Relaxed structures from a DFT study of a Si vacancy near the interface of HfO2/SiO2 on Si0.75Ge0.25(001) strained to Si

They can include metastable forms and reference structures, such as a clean host or a free molecule. Learned potentials proposed many of the starting structures, and made any amorphous part.

A periodic cell (Ge22H4Hf33O130Si99, charge -1, net moment 1 μB), relaxed in r2SCAN:
288
Lattice="10.8885 0 0 0 10.8885 0 1.0626 -0.3853 38.1647" pbc="T T T"
O 2.826 2.803 0.08
O 8.296 8.17 0.129
Si 9.462 9.305 0.23
Si 4.031 3.9 0.252
Si 1.982 7.101 0.334
Si 4.051 9.438 0.329
Si 1.583 1.784 0.36
Si 7.192 7.018 0.432
Si 7.483 1.84 0.529
Si 9.122 3.613 0.529
Si 0.224 8.177 1.541
Ge 2.818 0.112 1.601
Si 5.655 2.819 1.646
Si 8.497 0.083 1.667
Si 3.05 5.541 1.674
Ge 5.572 8.216 1.662
Ge 0.057 2.795 1.795
Ge 8.286 5.436 1.778
Si 4.27 1.454 3.009
Ge 1.541 4.244 3.049
Si 9.789 6.834 3.015
Si 1.512 9.558 3.01
Ge 6.997 9.655 3.008
Si 4.315 6.844 3.146
Si 9.755 1.328 3.202
Si 6.891 4.138 3.176
Si 5.587 0.09 4.409
Si 2.898 8.234 4.418
Ge 8.374 8.204 4.402
Si 0.254 -0.003 4.502
Ge 2.917 2.814 4.47
Si 8.331 2.754 4.452
Si 0.194 5.551 4.484
Si 5.621 5.517 4.565
Si 6.949 1.424 5.778
Si 9.719 4.129 5.81
Si 1.555 6.895 5.82
Si 4.268 9.598 5.813
Si 9.736 9.565 5.802
Si 1.581 1.375 5.875
Si 4.224 4.239 5.922
Si 7.001 6.871 5.882
Ge 8.365 0.069 7.136
Si 0.214 2.783 7.193
Ge 5.572 2.755 7.186
Si 8.38 5.5 7.199
Ge 11.05 8.196 7.218
Si 5.648 8.282 7.229
Si 2.905 -0.01 7.263
Ge 2.918 5.688 7.371
Si 9.74 1.401 8.534
Si 4.276 1.359 8.603
Si 1.54 4.161 8.59
Ge 6.947 4.175 8.568
Si 9.714 6.8 8.615
Si 7.052 9.595 8.563
Ge 1.645 9.369 8.725
Ge 4.253 7.257 8.961
Si 5.677 0.004 9.939
Si 11.027 -0.041 9.894
Si 2.939 2.796 9.905
Ge 8.332 2.713 9.978
Si 5.607 5.529 10.031
Si 11.095 5.485 10
Si 8.355 8.184 9.95
Si 4.365 9.229 10.94
Si 1.561 1.335 11.094
Si 1.63 6.976 11.127
Si 9.728 4.086 11.29
Si 7.045 6.791 11.339
Si 6.97 1.33 11.391
Si 4.281 4.123 11.373
Si 9.686 9.535 11.361
Ge 2.957 10.74 12.282
Ge 11.094 2.607 12.539
Si 2.912 5.601 12.604
Si 11.095 8.119 12.63
Ge 8.364 5.409 12.731
Ge 5.673 8.176 12.695
Si 8.311 -0.038 12.783
Si 5.62 2.702 12.754
Ge 1.577 4.088 13.845
Si 1.634 9.538 13.824
Si 4.218 1.19 13.906
Si 9.758 1.288 14.037
Si 9.753 6.825 14.08
Si 4.221 6.883 14.129
Si 6.961 4.051 14.168
Ge 7.017 9.507 14.33
Si 2.628 2.442 15.139
Si 0.542 0.141 15.245
Si 10.92 5.176 15.222
Si 8.714 2.93 15.311
Si 3.251 8.73 15.313
Si 5.024 10.393 15.344
Si 5.819 5.736 15.413
Si 8.236 7.803 15.605
O 1.523 1.371 15.703
O 9.815 4.066 15.802
O 7.036 6.73 15.874
H 0.803 5.761 16.341
O 3.112 3.191 16.515
H 5.22 0.01 16.737
O 8.203 2.142 16.662
O 11.201 10.208 16.664
O 5.104 5.388 16.849
O 2.482 8.614 16.805
O 8.874 8.023 17.123
Si 1.275 9.324 17.641
O 6.518 3.55 18.023
Si 7.883 2.689 18.143
Si 2.62 3.305 18.05
O 1.099 3.921 18.197
Si 5.323 4.62 18.237
O 10.049 5.866 18.17
Si 9.788 7.458 18.338
O 11.215 8.216 18.352
O 2.685 1.84 18.712
O 9.256 3.418 18.657
O 3.846 4.141 18.744
Si 10.538 4.438 18.78
O 1.937 10.215 18.832
O 7.448 1.497 19.129
O 5.926 5.54 19.439
Si 2.057 0.713 19.657
O 9.021 7.705 19.788
O 0.563 1.251 20.041
O 6.664 10.06 20.145
Si 7.529 0.538 20.409
O 10.762 4.675 20.363
O 9.121 0.238 20.611
Si 6.381 5.162 20.944
O 2.915 0.545 21.021
Si 10.391 1.013 21.209
O 7.833 4.519 21.228
Si 9.202 7.964 21.376
Hf 5.999 8.775 21.459
O 5.286 4.132 21.598
O 6.374 6.633 21.658
O 7.067 1.202 21.804
O 3.253 5.739 21.826
O 10.358 8.936 21.761
Hf 9.729 4.446 21.956
O 4.147 8.213 22.05
O 10.029 2.395 22.06
O 9.332 6.555 22.237
O 7.854 8.536 22.202
O 2.847 3.124 22.321
Si 3.889 4.344 22.349
O 1.548 7.678 22.315
O 11.052 0.265 22.493
Si 3.012 7.165 22.532
O 5.404 10.248 22.733
Hf 3.135 1.016 22.924
O 11.286 4.791 23.301
Hf 0.692 9.218 23.285
O 2.587 9.939 23.448
Hf 7.577 6.605 23.476
Hf 6.574 0.831 23.687
O 4.891 1.929 23.733
O 1.59 1.798 23.892
O 3.838 4.575 24.01
O 6.463 4.984 23.984
Hf 10.432 1.526 24.11
O 8.854 4.843 24.11
O 8.405 1.96 24.169
O 3.342 7.186 24.209
O 5.878 7.589 24.197
Hf 1.841 3.811 24.331
Hf 4.439 9.173 24.282
O 11.454 7.815 24.822
Hf 10.421 6.016 24.884
O 8.716 7.43 24.938
O 10.634 10.592 24.896
Hf 5.034 5.904 25.147
O 6.213 10.131 25.054
O 3.709 0.318 25.225
Hf 7.5 3.588 25.173
O 10.995 3.052 25.419
O 1.371 5.465 25.621
O 6.571 1.657 25.699
Hf 4.531 2.18 25.87
O 2.71 2.998 26.062
O 5.581 3.994 26.097
Hf 2.148 7.301 26.172
O 3.707 8.755 26.187
O 6.688 6.264 26.489
O 3.751 6.006 26.671
O 8.598 9.758 26.679
O 9.784 5.988 26.764
Hf 6.816 -0.251 26.915
Hf 8.294 7.572 26.936
O 1.451 0.763 27.018
O 1.276 9.109 27.031
Hf 10.518 10.409 26.952
O 7.989 3.747 27.067
Hf 3.017 10.459 27.064
O 9.919 1.441 27.204
Hf 0.935 2.703 27.321
O 4.683 0.886 27.514
O 6.484 8.817 27.723
Hf 6.503 4.907 28.056
O 1.935 6.891 28.232
O 9.969 7.937 28.176
O 7.256 1.129 28.351
O 10.384 3.907 28.361
Hf 8.87 2.488 28.543
O 2.234 3.782 28.484
O 4.898 3.672 28.63
Hf 3.375 5.462 28.662
O 8.02 6.165 28.707
Hf 9.952 5.85 28.912
O 5.218 6.388 29.012
O 2.768 9.71 29.032
O 10.613 10.325 29.038
Hf 0.828 8.504 29.143
Hf 5.588 1.875 29.372
O 0.915 1.862 29.515
O 7.294 3.465 29.568
Hf 5.756 8.329 29.555
O 5.401 10.489 29.831
O 3.717 1.506 30.059
O 11.059 6.934 30.276
O 9.27 1.874 30.436
Hf 2.345 2.968 30.37
O 2.889 5.111 30.546
O 7.372 8.21 30.534
Hf 3.594 10.362 30.688
Hf 10.89 0.484 30.752
O 9.533 4.663 30.898
O 4.395 8.472 31.054
O 0.912 9.358 31.052
O 5.84 2.507 31.404
Hf 7.92 3.244 31.563
O 1.936 0.856 31.767
O 1.044 3.685 31.824
Si 10.566 4.503 32.123
Si 7.703 8.404 32.105
O 3.493 3.382 32.236
O 7.063 4.929 32.238
Hf 11.157 7.871 32.319
O 9.872 0.094 32.446
O 2.385 7.212 32.427
O 9.164 7.839 32.36
O 7.458 9.949 32.486
Hf 2.505 5.184 32.636
Si 4.824 2.603 32.685
O 7.796 1.703 32.787
O 11.226 5.814 32.785
O 6.491 7.589 32.917
O 3.199 9.839 32.864
O 4.251 1.117 33.044
Si 8.4 0.248 33.098
O 4.714 5.945 33.105
Hf 4.044 7.953 33.132
Si 2.737 0.479 33.16
O 9.739 3.592 33.22
Si 6.365 5.937 33.258
O 5.428 3.325 34.016
O 11.177 8.73 34.1
O 1.912 0.787 34.475
O 2.433 5.205 34.594
O 8.249 0.075 34.72
O 7.173 5.842 34.67
Si 9.963 3.443 34.89
O 3.405 7.615 34.981
O 11.492 2.891 35.215
O 8.766 2.517 35.414
O 9.624 4.925 35.42
O 9.243 7.478 35.4
O 3.471 2.552 35.48
Si 10.74 8.15 35.54
Si 1.941 1.968 35.604
Si 5.098 2.809 35.552
Si 8.475 6.07 35.636
Si 2.428 6.457 35.623
Si 7.788 1.25 35.736
O 6.176 1.573 35.672
O 11.804 6.981 35.877
O 5.431 3.806 36.796
O 10.805 9.221 36.785
O 1.845 1.284 37.063
O 2.838 5.901 37.092
O 7.864 5.996 37.134
O 8.111 0.801 37.239
H 5.757 9.622 37.278
H 10.662 3.656 37.362
O 3.988 7.963 38.008

A periodic cell (Ge22H4Hf33O130Si99), relaxed in r2SCAN:
288
Lattice="10.8885 0 0 0 10.8885 0 1.0626 -0.3853 38.1647" pbc="T T T"
O 2.837 2.773 0.107
O 8.305 8.145 0.159
Si 9.473 9.278 0.232
Si 4.042 3.87 0.255
Si 1.991 7.062 0.334
Si 4.069 9.407 0.341
Si 1.589 1.756 0.358
Si 7.202 6.989 0.433
Si 7.494 1.809 0.528
Si 9.135 3.582 0.537
Si 0.238 8.148 1.538
Ge 2.825 0.083 1.602
Si 5.666 2.786 1.65
Si 8.506 0.053 1.675
Si 3.052 5.498 1.685
Ge 5.587 8.183 1.677
Ge 0.065 2.757 1.806
Ge 8.295 5.405 1.78
Si 4.282 1.416 3.013
Si 9.809 6.798 3.009
Si 1.522 9.528 3.01
Ge 7.013 9.62 3.023
Ge 1.555 4.188 3.071
Si 4.315 6.813 3.145
Si 9.763 1.294 3.211
Si 6.9 4.106 3.174
Si 5.593 0.054 4.42
Si 2.903 8.207 4.421
Ge 8.404 8.167 4.405
Si 0.267 -0.039 4.509
Ge 2.927 2.747 4.504
Si 8.338 2.723 4.453
Si 0.205 5.513 4.486
Si 5.623 5.485 4.556
Si 6.956 1.393 5.777
Si 9.732 4.09 5.806
Si 1.563 6.866 5.82
Si 9.755 9.54 5.816
Si 4.269 9.559 5.829
Si 1.585 1.295 5.929
Si 4.237 4.201 5.917
Si 7.018 6.831 5.857
Ge 8.377 0.048 7.138
Ge 5.572 2.716 7.183
Si 0.225 2.75 7.199
Si 8.37 5.451 7.179
Ge 11.048 8.135 7.239
Si 5.69 8.257 7.203
Ge 2.926 5.655 7.357
Si 2.914 10.775 7.354
Si 9.747 1.379 8.535
Si 4.268 1.342 8.614
Si 1.54 4.148 8.585
Ge 6.96 4.127 8.557
Si 9.666 6.77 8.6
Si 7.056 9.586 8.56
Ge 4.328 7.182 8.886
Ge 1.556 9.273 8.863
Si 5.695 0.016 9.932
Si 2.933 2.793 9.906
Si 10.996 -0.036 9.955
Ge 8.341 2.696 9.986
Si 5.645 5.495 10.018
Si 11.053 5.462 9.963
Si 8.345 8.18 9.952
Si 4.373 9.27 10.928
Si 1.553 1.352 11.111
Si 1.503 7.039 11.061
Si 9.708 4.091 11.302
Si 7.035 6.796 11.338
Si 6.952 1.354 11.401
Si 4.269 4.144 11.353
Si 9.626 9.558 11.386
Ge 2.962 -0.121 12.291
Ge 11.083 2.63 12.549
Si 2.914 5.687 12.529
Si 11.049 8.168 12.648
Ge 8.348 5.424 12.74
Ge 5.659 8.188 12.686
Si 8.272 -0.007 12.803
Si 5.603 2.735 12.758
Ge 1.57 4.162 13.79
Si 1.627 9.569 13.82
Si 4.21 1.223 13.915
Si 9.74 1.309 14.036
Si 9.732 6.842 14.086
Si 4.2 6.913 14.117
Si 6.95 4.068 14.177
Ge 6.989 9.532 14.334
Si 2.619 2.508 15.116
Si 0.534 0.181 15.237
Si 10.92 5.206 15.219
Si 8.708 2.948 15.32
Si 3.231 8.754 15.316
Si 5.796 5.751 15.413
Si 5.001 10.42 15.356
O 1.491 1.446 15.642
Si 8.216 7.83 15.608
O 9.822 4.082 15.774
O 7.01 6.758 15.84
H 0.811 5.782 16.334
O 3.074 3.253 16.494
H 5.21 0.025 16.748
O 8.202 2.159 16.663
O 11.215 10.258 16.655
O 5.087 5.419 16.846
O 2.46 8.628 16.795
O 8.851 8.046 17.116
Si 1.266 9.356 17.644
Si 2.597 3.336 18.044
O 6.499 3.567 17.984
Si 7.868 2.713 18.147
O 10.041 5.896 18.149
O 1.079 3.953 18.186
Si 5.313 4.639 18.236
Si 9.769 7.484 18.341
O 11.189 8.255 18.332
O 9.238 3.457 18.64
O 2.665 1.859 18.673
O 3.833 4.16 18.73
Si 10.521 4.472 18.784
O 1.942 10.239 18.822
O 7.428 1.525 19.13
O 5.927 5.549 19.431
Si 2.057 0.741 19.653
O 9.005 7.727 19.782
O 0.563 1.272 20.034
O 6.659 10.079 20.138
Si 7.524 0.556 20.408
O 10.747 4.709 20.359
O 9.121 0.263 20.583
Si 6.382 5.179 20.944
O 2.926 0.576 21.003
Si 10.387 1.031 21.202
O 7.832 4.53 21.214
Si 9.195 7.984 21.375
Hf 5.995 8.798 21.463
O 5.284 4.149 21.59
O 6.379 6.653 21.648
O 10.363 8.949 21.741
O 7.073 1.213 21.806
O 3.253 5.753 21.819
O 10.027 2.414 22.049
Hf 9.723 4.462 21.965
O 4.146 8.227 22.037
O 9.323 6.572 22.228
O 7.853 8.562 22.202
O 2.851 3.138 22.315
Si 3.889 4.36 22.346
O 1.548 7.692 22.307
O 11.04 0.276 22.484
Si 3.012 7.18 22.526
O 5.393 10.27 22.732
Hf 3.142 1.031 22.919
O 11.287 4.804 23.296
Hf 0.691 9.23 23.278
O 2.583 9.956 23.435
Hf 7.575 6.626 23.479
Hf 6.575 0.844 23.692
O 4.892 1.944 23.735
O 1.591 1.808 23.881
O 3.837 4.593 24.005
O 6.465 5.001 23.978
Hf 10.433 1.537 24.107
O 8.855 4.856 24.099
O 8.406 1.974 24.165
O 3.342 7.203 24.202
O 5.875 7.606 24.192
Hf 1.842 3.822 24.328
Hf 4.434 9.19 24.284
O 11.455 7.825 24.815
Hf 10.422 6.026 24.884
O 8.719 7.441 24.939
O 10.637 10.603 24.891
Hf 5.035 5.917 25.144
O 6.216 10.14 25.051
O 3.711 0.324 25.222
Hf 7.5 3.601 25.171
O 10.998 3.062 25.414
O 1.372 5.474 25.618
O 6.574 1.667 25.699
Hf 4.533 2.188 25.874
O 2.711 3.006 26.056
O 5.581 4.004 26.09
Hf 2.148 7.309 26.169
O 3.709 8.762 26.187
O 6.691 6.269 26.486
O 3.751 6.015 26.668
O 8.603 9.763 26.678
O 9.785 5.992 26.762
Hf 6.819 -0.25 26.915
Hf 8.295 7.578 26.938
Hf 10.521 10.418 26.948
O 1.456 0.77 27.017
O 1.276 9.114 27.029
O 7.989 3.751 27.066
Hf 3.019 10.465 27.066
O 9.923 1.449 27.201
Hf 0.935 2.71 27.317
O 4.685 0.889 27.514
O 6.493 8.817 27.723
Hf 6.504 4.911 28.053
O 1.932 6.893 28.23
O 9.969 7.936 28.181
O 7.259 1.13 28.349
O 10.385 3.91 28.362
Hf 8.871 2.491 28.542
O 2.238 3.783 28.482
O 4.9 3.668 28.623
Hf 3.373 5.466 28.657
O 8.02 6.166 28.708
Hf 9.953 5.852 28.912
O 5.218 6.388 29.009
O 2.769 9.71 29.031
O 10.616 10.328 29.035
Hf 0.828 8.507 29.142
Hf 5.591 1.876 29.369
O 0.917 1.864 29.518
O 7.294 3.465 29.568
Hf 5.762 8.327 29.555
O 5.402 10.483 29.826
O 3.723 1.504 30.063
O 11.06 6.935 30.28
O 9.269 1.871 30.436
Hf 2.351 2.967 30.368
O 2.894 5.111 30.545
O 7.376 8.204 30.539
Hf 10.893 0.484 30.749
Hf 3.598 10.357 30.686
O 9.535 4.657 30.907
O 4.402 8.469 31.059
O 0.915 9.357 31.052
O 5.847 2.499 31.408
Hf 7.923 3.239 31.561
O 1.941 0.853 31.771
O 1.053 3.684 31.826
Si 10.573 4.499 32.127
Si 7.707 8.403 32.108
O 3.502 3.382 32.236
O 7.07 4.922 32.247
Hf 11.16 7.867 32.313
O 9.878 0.091 32.447
O 2.39 7.21 32.431
O 9.168 7.841 32.372
O 7.46 9.95 32.487
Hf 2.51 5.181 32.63
Si 4.829 2.599 32.685
O 7.806 1.705 32.8
O 11.231 5.812 32.789
O 6.498 7.587 32.926
O 3.205 9.835 32.869
Si 8.406 0.245 33.096
O 4.254 1.117 33.056
O 4.721 5.941 33.11
Hf 4.05 7.95 33.13
Si 2.741 0.474 33.16
O 9.755 3.585 33.232
Si 6.371 5.934 33.261
O 5.432 3.316 34.023
O 11.189 8.714 34.109
O 1.919 0.78 34.48
O 2.437 5.193 34.594
O 8.261 0.065 34.721
O 7.179 5.835 34.677
Si 9.974 3.432 34.894
O 3.415 7.605 34.991
O 11.501 2.883 35.237
O 8.782 2.505 35.434
O 9.632 4.911 35.439
O 9.253 7.464 35.421
O 3.48 2.537 35.505
Si 10.753 8.132 35.543
Si 1.948 1.956 35.607
Si 5.107 2.794 35.553
Si 8.482 6.055 35.637
Si 2.439 6.443 35.619
Si 7.802 1.237 35.735
O 6.189 1.563 35.685
O 11.819 6.971 35.901
O 5.438 3.784 36.81
O 10.809 9.203 36.798
O 1.851 1.266 37.071
O 2.852 5.876 37.091
O 7.869 5.978 37.141
O 8.121 0.778 37.243
H 5.775 9.591 37.292
H 10.691 3.631 37.38
O 4.015 7.92 38.041

A periodic cell (Ge22H4Hf33O130Si99, charge +1, net moment 1 μB), relaxed in r2SCAN:
288
Lattice="10.8885 0 0 0 10.8885 0 1.0626 -0.3853 38.1647" pbc="T T T"
O 2.852 2.807 0.121
Si 4.061 3.902 0.23
O 8.324 8.171 0.168
Si 9.492 9.303 0.207
Si 1.605 1.786 0.344
Si 2.017 7.098 0.306
Si 4.096 9.441 0.32
Si 7.22 7.011 0.416
Si 7.514 1.835 0.503
Si 9.159 3.61 0.515
Si 0.259 8.176 1.518
Ge 2.845 0.112 1.583
Si 5.691 2.821 1.625
Si 8.533 0.084 1.65
Si 3.083 5.541 1.659
Ge 5.613 8.214 1.663
Ge 0.084 2.79 1.795
Ge 8.316 5.427 1.767
Si 4.308 1.448 2.978
Ge 1.571 4.249 3.027
Si 9.826 6.83 2.988
Si 1.538 9.557 2.985
Ge 7.048 9.652 2.999
Si 4.343 6.845 3.129
Si 9.777 1.327 3.193
Si 6.92 4.132 3.16
Si 5.63 0.089 4.385
Ge 2.949 2.808 4.438
Si 8.358 2.752 4.445
Si 2.925 8.239 4.396
Ge 8.431 8.195 4.4
Si 0.281 -0.012 4.486
Si 0.218 5.545 4.47
Si 5.652 5.517 4.543
Si 1.588 1.393 5.836
Si 6.983 1.412 5.764
Si 9.742 4.13 5.797
Si 1.579 6.903 5.794
Si 4.303 9.598 5.776
Si 9.786 9.566 5.815
Si 4.261 4.22 5.881
Si 7.039 6.861 5.854
Ge 8.382 0.051 7.143
Si 2.975 0.047 7.209
Si 0.226 2.774 7.184
Ge 5.613 2.758 7.164
Si 8.412 5.502 7.192
Si 5.678 8.274 7.188
Ge 2.907 5.633 7.314
Ge 0.234 8.182 7.258
Si 9.753 1.394 8.523
Ge 6.989 4.156 8.548
Si 4.299 1.398 8.588
Si 1.547 4.143 8.583
Si 9.725 6.814 8.62
Si 7.049 9.581 8.556
Ge 1.661 9.55 8.668
Ge 4.295 7.129 8.817
Si 5.638 -0.02 9.906
Si 2.939 2.796 9.912
Si 11.027 -0.006 9.957
Ge 8.319 2.673 9.996
Si 11.061 5.436 9.975
Si 5.633 5.484 10.02
Si 8.348 8.184 9.951
Si 4.22 9.273 10.888
Si 1.543 1.387 11.135
Si 9.678 4.081 11.309
Si 1.5 6.798 11.326
Si 7.014 6.801 11.32
Si 6.933 1.293 11.398
Si 4.29 4.104 11.374
Si 9.666 9.532 11.369
Ge 2.926 -0.093 12.34
Ge 11.047 2.626 12.578
Ge 5.578 8.151 12.646
Si 2.95 5.542 12.682
Si 11.055 8.154 12.691
Si 8.284 -0.051 12.795
Si 5.616 2.689 12.768
Ge 8.317 5.429 12.75
Ge 1.546 4.075 13.882
Si 1.623 9.553 13.852
Si 4.215 1.206 13.955
Si 9.724 1.278 14.059
Si 9.727 6.817 14.102
Si 6.942 4.045 14.183
Si 4.206 6.891 14.165
Ge 6.958 9.477 14.294
Si 2.609 2.444 15.186
Si 0.511 0.138 15.278
Si 8.689 2.923 15.342
Si 10.905 5.185 15.26
Si 5.8 5.722 15.447
Si 3.225 8.737 15.351
Si 5.013 10.391 15.37
Si 8.214 7.794 15.626
O 1.498 1.367 15.705
O 9.799 4.062 15.786
O 7.036 6.701 15.866
H 0.79 5.782 16.364
O 3.077 3.21 16.536
O 8.172 2.137 16.671
O 11.171 10.195 16.671
H 5.259 -0.01 16.756
O 2.447 8.613 16.814
O 5.066 5.399 16.86
O 8.854 8.038 17.117
Si 1.245 9.325 17.676
O 6.484 3.558 17.983
Si 2.584 3.319 18.087
O 10.011 5.869 18.144
Si 7.846 2.695 18.165
O 1.064 3.939 18.189
Si 5.3 4.625 18.262
Si 9.753 7.457 18.359
O 11.185 8.209 18.352
O 9.227 3.428 18.636
O 2.655 1.845 18.712
O 3.817 4.156 18.754
Si 10.502 4.452 18.799
O 1.92 10.23 18.829
O 7.396 1.506 19.134
O 5.923 5.543 19.438
Si 2.038 0.722 19.684
O 8.981 7.709 19.784
O 11.431 1.254 20.045
O 6.639 10.062 20.141
Si 7.502 0.538 20.417
O 10.734 4.699 20.364
O 9.101 0.254 20.576
O 2.906 0.544 21.027
Si 6.379 5.172 20.956
Si 10.362 1.019 21.212
O 7.828 4.516 21.206
Si 9.186 7.976 21.38
Hf 5.983 8.79 21.482
O 5.279 4.142 21.591
O 6.379 6.647 21.652
O 10.366 8.934 21.716
O 7.058 1.2 21.811
O 3.245 5.739 21.821
Hf 9.711 4.452 21.981
O 4.132 8.214 22.026
O 10.01 2.406 22.051
O 9.312 6.565 22.229
O 7.851 8.561 22.209
O 2.85 3.121 22.318
O 1.536 7.676 22.309
Si 3.884 4.348 22.351
O 11.004 0.261 22.495
Si 3.002 7.167 22.526
O 5.371 10.269 22.74
Hf 3.139 1.017 22.943
O 11.282 4.797 23.296
Hf 0.678 9.216 23.277
O 2.566 9.94 23.444
Hf 7.571 6.626 23.489
Hf 6.565 0.836 23.703
O 4.89 1.945 23.744
O 1.576 1.796 23.879
O 3.83 4.584 24.008
O 6.46 4.999 23.976
Hf 10.421 1.525 24.118
O 8.85 4.849 24.098
O 8.396 1.968 24.166
O 3.337 7.195 24.202
O 5.867 7.606 24.185
Hf 1.834 3.812 24.328
Hf 4.421 9.182 24.29
O 11.448 7.814 24.815
Hf 10.418 6.017 24.89
O 8.718 7.438 24.941
O 10.629 10.591 24.897
Hf 5.027 5.913 25.142
O 6.204 10.134 25.057
O 3.7 0.322 25.213
Hf 7.492 3.595 25.171
O 10.991 3.059 25.415
O 1.369 5.466 25.619
O 6.569 1.661 25.707
Hf 4.529 2.189 25.879
O 2.703 2.998 26.056
O 5.575 4.001 26.088
Hf 2.141 7.303 26.169
O 3.701 8.758 26.189
O 6.687 6.265 26.481
O 3.747 6.012 26.667
O 8.592 9.76 26.679
O 9.78 5.985 26.765
Hf 6.809 -0.255 26.92
Hf 8.289 7.577 26.939
O 1.445 0.767 27.017
O 1.269 9.109 27.027
Hf 10.511 10.411 26.951
O 7.984 3.748 27.064
Hf 3.008 10.463 27.062
O 9.915 1.445 27.196
Hf 0.929 2.707 27.317
O 4.677 0.882 27.512
O 6.489 8.806 27.721
Hf 6.499 4.91 28.051
O 1.924 6.887 28.229
O 9.965 7.936 28.177
O 7.254 1.125 28.352
O 10.379 3.906 28.364
Hf 8.865 2.488 28.537
O 2.234 3.78 28.483
O 4.896 3.662 28.618
Hf 3.368 5.464 28.654
O 8.015 6.165 28.706
Hf 9.948 5.85 28.908
O 5.214 6.383 29.009
O 2.762 9.705 29.024
O 10.61 10.325 29.038
Hf 0.825 8.506 29.136
Hf 5.587 1.873 29.364
O 0.915 1.861 29.518
O 7.29 3.465 29.565
Hf 5.762 8.321 29.553
O 5.395 10.474 29.819
O 3.721 1.499 30.066
O 11.054 6.938 30.281
O 9.264 1.871 30.436
Hf 2.349 2.964 30.365
O 2.892 5.111 30.545
O 7.378 8.208 30.537
Hf 10.89 0.485 30.747
Hf 3.591 10.352 30.678
O 9.533 4.657 30.906
O 0.924 9.359 31.048
O 4.397 8.463 31.055
O 5.849 2.495 31.404
Hf 7.922 3.239 31.552
O 1.94 0.856 31.774
O 1.053 3.685 31.825
Si 10.574 4.501 32.122
Si 7.707 8.409 32.105
O 3.502 3.383 32.236
O 7.073 4.924 32.246
Hf 11.16 7.866 32.297
O 9.879 0.092 32.448
O 2.39 7.211 32.429
O 9.168 7.849 32.378
O 7.457 9.955 32.487
Hf 2.51 5.183 32.621
Si 4.83 2.6 32.678
O 7.808 1.713 32.808
O 11.23 5.813 32.788
O 6.498 7.591 32.922
O 3.211 9.839 32.867
Si 8.406 0.249 33.091
O 4.257 1.124 33.07
O 4.723 5.943 33.112
Hf 4.055 7.953 33.117
Si 2.746 0.476 33.157
O 9.759 3.589 33.233
Si 6.373 5.938 33.254
O 5.439 3.323 34.013
O 11.204 8.717 34.099
O 1.928 0.785 34.484
O 2.435 5.198 34.593
O 8.264 0.07 34.721
O 7.185 5.843 34.674
Si 9.98 3.441 34.886
O 3.418 7.618 34.987
O 11.506 2.892 35.241
O 8.792 2.515 35.443
O 9.64 4.918 35.442
O 9.262 7.475 35.424
O 3.488 2.551 35.514
Si 5.114 2.806 35.537
Si 10.764 8.14 35.527
Si 1.956 1.97 35.596
Si 8.491 6.065 35.623
Si 2.444 6.455 35.603
Si 7.807 1.248 35.723
O 6.195 1.577 35.693
O 11.827 6.984 35.916
O 5.448 3.807 36.793
O 10.819 9.223 36.78
O 1.862 1.288 37.072
O 2.871 5.897 37.083
O 7.882 5.995 37.136
O 8.126 0.788 37.238
H 5.81 9.629 37.28
H 10.732 3.678 37.373
O 4.041 7.957 38.025
